Relaxed structures from a DFT study of these cases:
- an O vacancy near the interface of amorphous Al2O3 on amorphous In3GaZn2O8
- an O vacancy with added 2 H near the interface of amorphous Al2O3 on amorphous In3GaZn2O8

They can include metastable forms and reference structures, such as a clean host or a free molecule. Learned potentials proposed many of the starting structures, and made any amorphous part.

A periodic cell (Al52Ga10H2In30O157Zn20, charge +2), relaxed in r2SCAN:
271
Lattice="11 0 0 0 11 0 0 0 26.1985" pbc="T T T"
O 0.298 10.043 0.198
O 7.514 9.463 0.254
In 8.209 3.501 0.417
In 2.538 3.771 0.642
O 5.519 7.147 0.604
Zn 6.89 0.23 0.797
Zn 3.55 0.362 0.76
O 9.189 5.178 1.009
Ga 5.716 5.269 1.048
In 3.45 7.459 1.098
In 9.367 9.09 1.094
O 5.954 3.192 1.164
O 1.297 7.717 1.152
O 3.84 5.225 1.426
In 0.064 6.018 1.415
Zn 0.036 2.445 1.625
O 9.17 2.243 1.735
O 3.254 9.69 1.728
O 3.288 2.058 1.903
Zn 1.319 9.697 1.944
O 1.012 4.021 2.263
O 5.856 0.121 2.449
O 9.443 7.482 2.436
O 0.861 0.806 2.552
O 8.86 10.508 2.598
Zn 8.443 5.724 2.721
In 5.323 2.13 2.824
O 6.505 5.647 2.773
O 3.959 7.291 3.154
Zn 4.161 5.222 3.418
Ga 10.337 0.115 3.504
Ga 2.343 1.542 3.45
In 4.318 9.496 3.533
Zn 8.885 2.751 3.557
O 0.587 6.547 3.647
O 0.251 9.455 3.635
O 7.166 1.994 3.959
O 9.45 4.534 4.035
Ga 10.204 7.76 4.144
O 4.716 3.551 4.245
O 6.168 8.959 4.234
In 7.29 10.724 4.163
O 3.602 0.427 4.269
In 0.663 4.481 4.328
Zn 2.344 7.157 4.285
O 10.042 1.504 4.63
In 6.441 6.927 4.587
O 1.78 2.604 4.849
O 2.682 5.328 4.836
O 8.558 7.165 5.062
O 3.019 8.748 5.211
Zn 1.234 9.494 5.344
O 8.838 10.178 5.63
In 6.373 2.898 5.67
O 6.869 5.016 5.701
O 10.873 8.151 5.928
Zn 4.356 0.53 6.048
O 6.409 0.54 6.033
In 3.219 3.851 6.095
In 8.982 5.059 6.076
O 0.123 4.864 6.343
O 5.288 7.038 6.365
In 9.143 1.063 6.502
Zn 1.222 1.583 6.454
O 4.573 2.389 6.654
O 8.206 3.007 6.808
O 1.367 10.672 6.814
In 8.886 8.458 6.899
Zn 0.443 6.616 7.047
In 3.951 8.342 7.125
Zn 5.915 5.509 7.338
O 10.701 1.788 7.566
O 2.157 2.875 7.671
O 9.415 6.499 7.684
O 4.349 10.368 7.65
O 1.869 7.835 7.842
O 4.25 4.755 8.12
In 6.468 10.857 8.064
O 7.26 8.859 8.182
Ga 0.981 9.543 8.175
O 8.387 0.649 8.477
In 4.007 2.641 8.727
O 10.235 9.268 8.805
In 7.855 2.841 8.926
O 5.977 1.838 8.959
In 0.417 3.011 8.998
O 6.938 4.87 8.953
Zn 8.724 5.678 9.274
O 4.43 8.16 9.369
Zn 2.441 7.625 9.748
O 9.594 3.949 9.766
O 1.848 9.765 9.811
In 3.967 10.228 9.869
O 3.273 1.192 10.09
In 5.008 5.21 10.05
In 6.669 8.347 10.128
In 9.301 0.172 10.266
O 1.937 3.618 10.311
Ga 10.217 8.154 10.317
O 6.053 10.418 10.268
O 10.86 1.482 10.493
O 0.639 7.031 10.472
O 8.604 7.25 10.491
Zn 1.475 0.482 10.69
O 4.682 3.329 10.836
Zn 6.04 1.653 10.96
O 8.033 1.821 10.958
O 3.28 6.28 10.98
O 6.125 6.502 11.225
In 1.44 5.319 11.341
Ga 3.096 2.646 11.588
O 9.976 9.546 11.6
In 9.475 3.037 11.931
O 3.61 9.519 12.066
Zn 7.973 6.299 12.156
In 4.522 7.555 12.154
O 2.046 1.304 12.373
O 0.079 4.282 12.528
O 6.231 8.763 12.48
O 5.122 1.368 12.682
O 8.204 4.53 12.797
Zn 5.322 10.469 12.823
O 2.758 4.067 12.935
O 9.966 1.377 13.304
Ga 9.913 8.869 13.352
O 8.598 7.574 13.514
Ga 0.763 1.158 13.642
In 2.324 9.117 13.63
Al 1.203 3.982 13.829
O 0.517 7.975 13.813
O 3.53 7.218 13.942
Zn 3.963 5.086 14.061
Ga 5.711 2.225 14.179
O 5.659 4.1 14.217
Al 7.573 4.184 14.408
In 7.022 8.541 14.45
O 7.539 2.374 14.461
O 1.169 10.622 14.511
O 6.194 10.412 14.643
O 1.001 2.574 14.771
O 9.333 9.856 14.844
O 1.31 5.327 14.873
In 9.055 1.123 15.219
Al 0.643 6.892 15.239
H 9.164 3.943 15.505
O 7.338 5.652 15.473
O 3.091 9.291 15.601
O 5.145 1.61 15.88
Al 3.639 7.586 15.92
O 5.609 7.628 15.876
O 3.981 5.737 15.965
O 10.116 7.16 16.101
Al 6.029 0.09 16.238
Al 1.81 10.386 16.224
Al 9.731 8.955 16.339
O 2.867 3.454 16.396
Al 5.715 5.752 16.364
O 1.912 7.05 16.443
Al 1.194 2.528 16.58
Al 2.243 5.147 16.56
Al 8.514 6.451 16.568
O 10.356 1.923 16.743
O 8.055 8.277 16.69
O 7.734 0.323 16.75
O 2.04 0.997 16.833
O 0.26 9.654 16.929
Al 4.406 2.842 16.974
O 0.504 4.226 17.121
Al 9.708 3.541 17.251
O 5.652 4.136 17.254
O 5.418 9.844 17.345
Al 6.391 8.274 17.469
O 8.837 5.129 17.717
O 7.981 2.805 17.802
O 6.67 6.4 17.884
O 3.947 7.719 17.893
Al 7.177 4.315 18.149
O 2.55 10.137 18.188
Al 7.845 1.148 18.323
H 10.803 5.892 18.263
O 4.156 1.932 18.445
O 2.442 5.269 18.376
Al 4.077 9.383 18.396
Al 2.496 1.019 18.689
O 1.39 2.466 18.729
Al 0.789 9.573 18.662
Al 2.652 6.931 18.855
Al 1.091 4.235 19.01
O 6.41 0.55 19.171
O 10.16 3.458 19.173
O 10.944 5.778 19.219
O 1.237 7.946 19.16
O 6.731 8.531 19.217
O 10.061 9.088 19.246
O 9.259 0.838 19.342
O 0.744 0.157 19.522
Al 10.814 1.798 19.478
Al 7.127 6.812 19.684
O 7.384 4.694 19.876
Al 9.273 4.947 19.88
Al 10.552 7.493 19.937
Al 5.008 1.506 19.979
O 8.858 6.771 19.965
O 4.472 9.348 20.16
Al 6.313 9.975 20.321
Al 9.402 10.343 20.272
O 3.27 0.83 20.398
O 3.338 6.775 20.495
O 1.694 4.32 20.833
O 5.838 6.374 20.824
O 5.829 2.811 20.96
O 7.907 10.183 21.084
O 0.384 1.871 21.218
Al 6.028 4.617 21.322
Al 4.742 7.744 21.287
Al 0.904 0.163 21.441
O 5.495 0.348 21.394
O 2.005 9.777 21.526
Al 3.72 10.452 21.506
O 9.764 4.668 21.563
Al 2.847 5.487 21.582
O 0.075 7.366 21.594
O 10.363 10.366 21.719
O 6.11 8.752 21.952
Al 1.278 3.078 22.052
O 4.258 4.562 22.159
Al 6.439 1.667 22.313
Al 1.638 8.127 22.386
Al 0.034 5.728 22.527
O 3.556 8.248 22.576
O 8.104 2.288 22.675
Al 7.474 9.557 22.682
O 7.103 4.852 22.804
O 1.812 6.272 22.778
Al 8.753 4.106 22.947
O 2.676 2.42 22.982
O 0.53 4.022 23.297
O 3.897 10.901 23.304
O 0.951 0.394 23.405
Al 10.387 9.994 23.43
Al 4.059 3.406 23.503
O 8.912 8.889 23.479
O 6.939 0.074 23.559
O 5.509 2.396 23.677
O 9.722 5.865 23.743
O 0.664 8.766 23.842
Al 2.57 0.866 23.871
O 4.923 6.397 24.053
Al 6.478 5.742 24.229
Al 4.077 7.875 24.208
Al 8.502 1.533 24.262
Al 9.173 7.362 24.425
Al 5.332 10.788 24.358
O 9.77 0.32 24.558
O 9.268 3.354 24.584
O 7.475 7.099 24.836
O 5.319 9.075 24.805
Al 0.001 3.828 24.956
O 3.939 3.389 25.288
O 2.748 8.025 25.336
Al 0.457 0.593 25.374
O 2.273 0.626 25.549
Al 5.628 2.596 25.587
O 6.526 4.58 25.565
Al 0.952 8.381 25.616
O 7.403 1.779 25.651
O 5.127 0.762 25.831
O 10.197 7.737 25.807
Al 6.489 8.205 25.826
O 0.369 2.316 25.857
O 0.958 4.94 25.94

A periodic cell (Al52Ga10H2In30O157Zn20, charge +4), relaxed in r2SCAN:
271
Lattice="11 0 0 0 11 0 0 0 26.1985" pbc="T T T"
O 0.327 10.022 0.214
O 7.535 9.447 0.268
In 8.228 3.486 0.432
In 2.555 3.752 0.645
O 5.532 7.116 0.592
Zn 6.923 0.214 0.817
Zn 3.587 0.342 0.782
Ga 5.73 5.243 1.049
O 9.211 5.163 1.017
In 3.477 7.44 1.112
In 9.392 9.088 1.1
O 5.981 3.186 1.173
O 1.331 7.698 1.179
O 3.854 5.207 1.43
In 0.081 6.01 1.427
Zn 0.055 2.456 1.634
O 9.194 2.228 1.748
O 3.272 9.667 1.737
O 3.3 2.052 1.911
Zn 1.338 9.686 1.956
O 1.028 4.019 2.291
O 9.445 7.48 2.44
O 5.853 0.115 2.455
O 0.867 0.801 2.547
O 8.855 10.515 2.589
Zn 8.447 5.731 2.709
In 5.329 2.125 2.818
O 6.515 5.631 2.775
O 3.995 7.266 3.178
Ga 2.337 1.545 3.446
Zn 4.143 5.199 3.412
Ga 10.334 0.131 3.48
In 4.324 9.495 3.538
Zn 8.89 2.761 3.554
O 0.235 9.458 3.631
O 0.577 6.547 3.679
O 7.176 1.998 3.955
O 9.448 4.54 4.046
Ga 10.197 7.768 4.14
In 7.282 10.725 4.145
O 4.702 3.536 4.247
O 3.575 0.413 4.265
In 0.644 4.477 4.347
Zn 2.345 7.15 4.262
O 6.164 8.96 4.256
O 10.067 1.515 4.63
In 6.4 6.919 4.558
O 2.663 5.326 4.841
O 1.77 2.593 4.862
O 8.536 7.16 5.054
O 3.004 8.738 5.199
Zn 1.225 9.497 5.321
O 8.812 10.193 5.618
In 6.361 2.896 5.652
O 6.836 5.013 5.703
O 10.848 8.171 5.944
Zn 4.317 0.535 6.03
O 6.364 0.555 6.004
In 3.205 3.836 6.064
In 8.951 5.081 6.061
Zn 1.214 1.561 6.45
O 0.093 4.835 6.396
O 5.304 7.07 6.386
In 9.138 1.082 6.467
O 4.552 2.391 6.655
O 8.212 3.022 6.802
In 8.834 8.455 6.843
O 1.427 10.66 6.797
Zn 0.417 6.619 7.028
In 3.925 8.352 7.099
Zn 5.873 5.507 7.322
O 10.716 1.635 7.634
O 4.316 10.378 7.65
O 2.12 2.907 7.675
O 9.389 6.523 7.683
O 1.842 7.848 7.853
In 6.422 10.867 8.014
O 4.224 4.769 8.135
O 7.261 8.902 8.173
Ga 0.97 9.565 8.155
O 8.32 0.681 8.409
In 3.982 2.652 8.699
O 10.222 9.344 8.844
In 7.793 2.836 8.893
In 0.355 3.071 8.899
O 5.922 1.836 8.956
O 6.914 4.862 8.957
Zn 8.687 5.689 9.25
O 4.429 8.19 9.382
Zn 2.443 7.662 9.731
O 9.554 3.943 9.773
O 1.821 9.789 9.811
In 3.927 10.265 9.849
In 5.009 5.212 10.044
In 9.318 0.112 10.102
O 3.19 1.23 10.071
In 6.629 8.37 10.077
Ga 10.209 8.183 10.325
O 6.002 10.436 10.276
O 1.732 3.636 10.382
O 8.59 7.288 10.45
O 10.782 1.511 10.509
O 0.634 7.073 10.518
Zn 1.406 0.498 10.678
O 4.591 3.346 10.827
Zn 5.993 1.586 10.925
O 7.979 1.742 10.902
O 3.3 6.318 10.959
O 6.126 6.511 11.223
In 1.477 5.397 11.336
Ga 3 2.668 11.517
O 9.994 9.565 11.61
In 9.47 2.866 11.784
Zn 7.945 6.412 12.105
In 4.528 7.6 12.129
O 3.612 9.551 12.076
O 1.984 1.349 12.36
O 6.251 8.76 12.501
O 5.181 1.359 12.691
O 10.95 4.425 12.656
O 8.383 4.617 12.764
Zn 5.354 10.467 12.806
O 2.643 4.17 12.876
H 10.107 4.871 12.938
O 9.956 1.437 13.338
Ga 9.939 8.883 13.349
O 8.629 7.578 13.52
In 2.333 9.134 13.635
Ga 0.752 1.152 13.67
O 0.535 7.98 13.843
Al 1.22 4.016 13.892
O 3.533 7.215 13.922
O 5.564 4.108 13.974
Zn 3.918 5.179 13.996
Al 7.341 4.304 14.146
Ga 5.729 2.216 14.185
O 7.565 2.575 14.533
In 7.06 8.585 14.458
O 1.182 10.632 14.536
O 6.254 10.472 14.639
O 1.041 2.584 14.765
O 9.354 9.877 14.839
O 1.241 5.334 14.949
In 8.989 1.111 15.203
Al 0.658 6.94 15.3
O 7.342 5.619 15.364
O 3.106 9.289 15.6
O 5.166 1.632 15.879
O 4.005 5.725 15.94
Al 3.668 7.591 15.932
O 5.628 7.62 15.868
O 10.109 7.174 16.118
Al 6.031 0.095 16.255
Al 9.74 8.972 16.345
Al 1.829 10.379 16.257
O 2.88 3.455 16.405
Al 5.738 5.759 16.352
Al 8.482 6.455 16.533
O 1.955 7.049 16.468
O 10.317 2.008 16.618
Al 1.21 2.535 16.578
Al 2.277 5.155 16.593
O 8.046 8.306 16.633
O 7.742 0.317 16.758
O 2.016 0.999 16.869
Al 4.419 2.844 16.998
O 0.275 9.644 16.95
O 5.697 4.131 17.209
O 0.527 4.177 17.204
O 5.423 9.835 17.335
Al 9.778 3.442 17.501
O 8.866 4.991 17.453
Al 6.408 8.281 17.461
O 6.801 6.38 17.803
O 8.023 2.735 17.862
O 4 7.699 17.906
Al 7.237 4.268 18.099
O 2.571 10.116 18.18
H 10.798 5.8 18.296
Al 7.869 1.082 18.369
O 2.503 5.256 18.396
Al 4.104 9.37 18.421
O 4.179 1.923 18.458
Al 2.509 0.997 18.733
Al 0.818 9.546 18.692
O 1.394 2.44 18.804
Al 2.714 6.915 18.897
Al 1.187 4.218 19.073
O 6.424 0.49 19.177
O 10.971 5.706 19.249
O 1.279 7.907 19.165
O 6.764 8.486 19.203
O 10.145 3.403 19.287
O 10.104 9.046 19.273
O 9.313 0.785 19.351
O 0.788 0.126 19.572
Al 10.857 1.752 19.601
Al 7.176 6.767 19.668
O 7.453 4.687 19.819
O 8.911 6.721 19.94
Al 5.04 1.467 19.999
Al 9.305 4.91 20.016
Al 10.609 7.449 19.952
O 4.508 9.308 20.173
Al 6.342 9.923 20.349
Al 9.445 10.293 20.306
O 3.321 0.781 20.404
O 3.381 6.741 20.531
O 5.878 6.325 20.796
O 1.743 4.293 20.873
O 5.886 2.781 20.956
O 7.94 10.145 21.095
O 0.42 1.836 21.302
Al 6.045 4.581 21.342
Al 4.791 7.697 21.32
O 5.536 0.313 21.412
Al 0.938 0.122 21.519
O 2.034 9.739 21.541
Al 3.755 10.401 21.539
Al 2.889 5.466 21.632
O 0.117 7.315 21.611
O 9.806 4.63 21.652
O 10.39 10.333 21.759
O 6.164 8.706 21.948
Al 1.326 3.056 22.107
O 4.298 4.52 22.171
Al 6.479 1.631 22.332
Al 1.674 8.106 22.417
Al 0.084 5.71 22.602
O 3.602 8.254 22.584
O 8.14 2.26 22.7
Al 7.51 9.525 22.704
O 7.138 4.831 22.805
O 1.865 6.262 22.822
O 2.722 2.381 23.002
Al 8.768 4.062 23.004
O 0.598 4.015 23.343
O 3.936 10.876 23.325
O 0.997 0.352 23.438
Al 4.098 3.371 23.524
O 8.94 8.855 23.508
Al 10.409 9.956 23.473
O 6.979 0.047 23.574
O 5.548 2.366 23.687
O 9.769 5.838 23.806
Al 2.615 0.836 23.907
O 0.69 8.73 23.863
O 4.961 6.392 23.997
Al 6.503 5.726 24.233
Al 4.111 7.862 24.221
Al 8.531 1.495 24.289
Al 5.371 10.769 24.381
Al 9.201 7.334 24.468
O 9.807 0.295 24.585
O 9.303 3.321 24.613
O 5.358 9.054 24.812
O 7.501 7.071 24.857
Al 0.028 3.82 24.988
O 3.971 3.368 25.302
O 2.78 8.002 25.348
Al 0.493 0.577 25.404
O 2.306 0.606 25.581
Al 5.66 2.578 25.599
O 6.543 4.553 25.558
Al 0.986 8.357 25.639
O 7.431 1.757 25.672
O 5.157 0.746 25.848
O 10.23 7.719 25.84
Al 6.518 8.184 25.842
O 0.413 2.306 25.877
O 0.984 4.934 25.967

A periodic cell (Al52Ga10H2In30O157Zn20, charge +3, net moment 1 μB), relaxed in r2SCAN:
271
Lattice="11 0 0 0 11 0 0 0 26.1985" pbc="T T T"
O 0.335 10.019 0.217
O 7.543 9.45 0.27
In 8.219 3.491 0.457
O 5.53 7.123 0.611
In 2.552 3.738 0.665
Zn 6.953 0.223 0.834
Zn 3.601 0.331 0.793
O 9.223 5.146 1.06
Ga 5.73 5.244 1.065
In 3.471 7.437 1.123
In 9.399 9.085 1.11
O 5.971 3.18 1.18
O 1.325 7.69 1.191
O 3.85 5.207 1.429
In 0.098 5.986 1.468
Zn 0.053 2.427 1.66
O 3.274 9.658 1.743
O 9.189 2.229 1.757
O 3.297 2.042 1.91
Zn 1.338 9.693 1.969
O 1.032 3.991 2.314
O 5.861 0.112 2.448
O 9.456 7.465 2.43
O 0.863 0.769 2.568
O 8.859 10.52 2.58
Zn 8.458 5.727 2.749
In 5.319 2.115 2.829
O 6.529 5.624 2.774
O 3.988 7.253 3.187
Ga 2.333 1.532 3.446
Zn 4.124 5.206 3.413
Ga 10.322 0.098 3.535
In 4.327 9.493 3.544
Zn 8.908 2.761 3.569
O 0.228 9.427 3.629
O 0.571 6.5 3.692
O 7.179 2.009 3.93
O 9.488 4.531 4.118
Ga 10.194 7.737 4.133
In 7.293 10.726 4.146
O 3.618 0.436 4.249
O 4.705 3.553 4.241
O 6.172 8.959 4.244
Zn 2.339 7.139 4.285
In 0.657 4.435 4.401
O 10.076 1.529 4.628
In 6.382 6.915 4.563
O 1.788 2.582 4.861
O 2.63 5.311 4.851
O 8.525 7.145 5.027
O 2.991 8.754 5.178
Zn 1.196 9.46 5.336
In 6.406 2.894 5.644
O 8.893 10.214 5.559
O 6.829 5.013 5.697
O 10.845 8.107 5.919
Zn 4.359 0.532 6.018
O 6.411 0.547 5.992
In 3.289 3.831 6.038
In 8.925 5.088 6.104
O 5.202 7.015 6.327
In 9.182 1.079 6.498
Zn 1.265 1.514 6.457
O 4.63 2.376 6.649
O 0.111 4.765 6.594
O 8.227 3.029 6.806
In 8.855 8.478 6.811
O 1.37 10.628 6.8
Zn 0.383 6.627 7.116
In 3.897 8.365 7.092
Zn 5.861 5.518 7.318
O 10.75 1.735 7.598
O 2.193 2.883 7.591
O 4.317 10.408 7.649
O 9.337 6.527 7.677
O 1.806 7.848 7.838
O 7.161 8.896 7.959
In 6.416 10.902 8.025
O 4.189 4.738 8.077
Ga 0.925 9.554 8.182
O 8.318 0.691 8.43
In 0.355 3.439 8.518
In 3.994 2.614 8.677
O 10.163 9.309 8.789
In 7.809 2.861 8.904
O 6.857 4.875 8.948
O 5.924 1.82 9.03
Zn 8.63 5.71 9.283
O 4.353 8.155 9.27
O 9.588 4.004 9.669
Zn 2.362 7.664 9.739
In 6.524 8.259 9.807
O 1.817 9.772 9.811
In 3.926 10.265 9.874
O 3.168 1.232 10.042
In 4.859 5.251 9.994
In 9.136 0.094 10.231
O 1.628 3.679 10.256
Ga 10.127 8.201 10.304
O 6.032 10.277 10.314
O 0.524 7.053 10.418
O 8.483 7.339 10.408
O 10.697 1.394 10.454
Zn 1.356 0.536 10.565
O 4.514 3.383 10.83
O 7.974 1.935 10.942
Zn 5.976 1.881 11.006
O 3.176 6.333 10.978
O 6.01 6.556 11.117
In 1.294 5.388 11.33
Ga 2.858 2.74 11.439
In 9.736 2.844 11.638
O 9.944 9.533 11.638
O 3.662 9.549 12.064
Zn 7.711 6.797 12.151
In 4.476 7.574 12.157
O 1.919 1.381 12.291
O 10.832 4.396 12.617
O 5.278 1.31 12.698
O 6.25 8.592 12.679
Zn 5.532 10.416 12.663
O 2.56 4.183 12.845
O 8.187 4.876 12.787
H 9.155 4.986 12.938
O 9.946 1.403 13.322
Ga 9.958 8.902 13.389
Ga 0.747 1.166 13.649
O 8.657 7.605 13.632
In 2.37 9.183 13.643
Al 1.079 4.052 13.825
O 0.562 8.026 13.88
O 5.505 4.093 13.987
Zn 3.825 5.148 14.005
O 3.498 7.231 13.97
Ga 5.745 2.19 14.198
Al 7.249 4.352 14.206
O 1.225 10.678 14.55
O 7.57 2.644 14.558
In 7.083 8.632 14.579
O 6.315 10.539 14.646
O 1.028 2.613 14.736
O 1.23 5.33 14.95
O 9.377 9.902 14.892
In 8.986 1.133 15.185
Al 0.663 6.945 15.299
O 7.309 5.635 15.434
O 3.108 9.308 15.64
O 5.173 1.649 15.904
Al 3.652 7.599 15.933
O 5.617 7.636 15.934
O 3.994 5.73 15.955
O 10.12 7.186 16.153
Al 6.047 0.117 16.271
Al 1.831 10.409 16.269
O 2.875 3.46 16.417
Al 5.709 5.789 16.412
Al 9.76 8.985 16.381
Al 1.197 2.556 16.528
O 1.946 7.047 16.489
O 10.308 2.035 16.613
Al 2.266 5.157 16.597
Al 8.492 6.471 16.558
O 8.055 8.316 16.691
O 7.753 0.349 16.781
O 1.991 1.029 16.899
Al 4.415 2.861 17.011
O 0.291 9.665 16.978
O 0.531 4.178 17.225
O 5.682 4.152 17.255
O 5.436 9.859 17.361
Al 9.776 3.454 17.518
O 8.871 5.014 17.491
Al 6.402 8.292 17.508
O 8.019 2.764 17.891
O 6.79 6.39 17.862
O 3.993 7.719 17.934
Al 7.232 4.298 18.127
O 2.575 10.154 18.212
H 10.803 5.818 18.307
Al 7.873 1.108 18.386
O 2.504 5.264 18.41
Al 4.1 9.393 18.43
O 4.18 1.94 18.475
Al 0.826 9.568 18.714
Al 2.51 1.03 18.75
O 1.401 2.456 18.879
Al 2.708 6.926 18.904
Al 1.191 4.228 19.087
O 6.43 0.513 19.201
O 1.281 7.928 19.187
O 6.765 8.503 19.242
O 10.143 3.418 19.305
O 10.974 5.723 19.262
O 10.104 9.06 19.287
O 9.313 0.808 19.376
O 0.776 0.136 19.612
Al 10.86 1.772 19.635
Al 7.179 6.782 19.702
O 7.455 4.702 19.853
Al 5.043 1.488 20.014
Al 9.31 4.923 20.03
O 8.915 6.736 19.97
Al 10.613 7.464 19.967
O 4.507 9.331 20.189
Al 9.451 10.312 20.322
O 3.322 0.808 20.427
Al 6.343 9.948 20.366
O 3.379 6.754 20.542
O 5.878 6.343 20.827
O 1.736 4.315 20.899
O 5.889 2.797 20.975
O 7.945 10.161 21.111
O 0.405 1.846 21.344
Al 4.787 7.719 21.326
O 5.537 0.332 21.429
Al 6.051 4.595 21.36
Al 0.935 0.132 21.544
Al 3.757 10.428 21.548
Al 2.891 5.482 21.649
O 0.124 7.324 21.626
O 2.041 9.755 21.565
O 9.815 4.638 21.665
O 10.39 10.336 21.782
O 6.158 8.726 21.967
Al 1.325 3.07 22.126
O 4.299 4.533 22.186
Al 6.484 1.645 22.35
Al 1.679 8.115 22.433
Al 0.088 5.718 22.616
O 3.601 8.249 22.602
O 8.144 2.274 22.719
Al 7.51 9.538 22.716
O 7.141 4.843 22.825
O 1.865 6.271 22.844
O 2.723 2.392 23.018
Al 8.777 4.084 23.025
O 3.939 10.884 23.337
O 0.598 4.025 23.368
O 1.003 0.358 23.463
Al 4.1 3.384 23.539
O 8.935 8.859 23.519
Al 10.405 9.955 23.493
O 6.978 0.055 23.586
O 5.551 2.382 23.701
O 9.756 5.845 23.809
Al 2.622 0.846 23.925
O 0.69 8.735 23.876
O 4.953 6.384 24.03
Al 4.109 7.859 24.238
Al 8.542 1.512 24.306
Al 6.502 5.73 24.254
Al 5.374 10.767 24.393
Al 9.194 7.339 24.478
O 9.808 0.299 24.598
O 9.307 3.33 24.633
O 5.355 9.053 24.826
O 7.497 7.077 24.872
Al 0.033 3.813 25.013
O 3.969 3.369 25.314
Al 0.502 0.573 25.413
O 2.776 8.003 25.36
O 2.316 0.61 25.597
Al 5.656 2.574 25.613
O 6.55 4.56 25.579
O 7.434 1.762 25.683
Al 0.982 8.352 25.654
O 10.226 7.724 25.841
O 5.16 0.748 25.852
O 0.415 2.299 25.894
Al 6.516 8.19 25.861
O 0.986 4.93 25.988
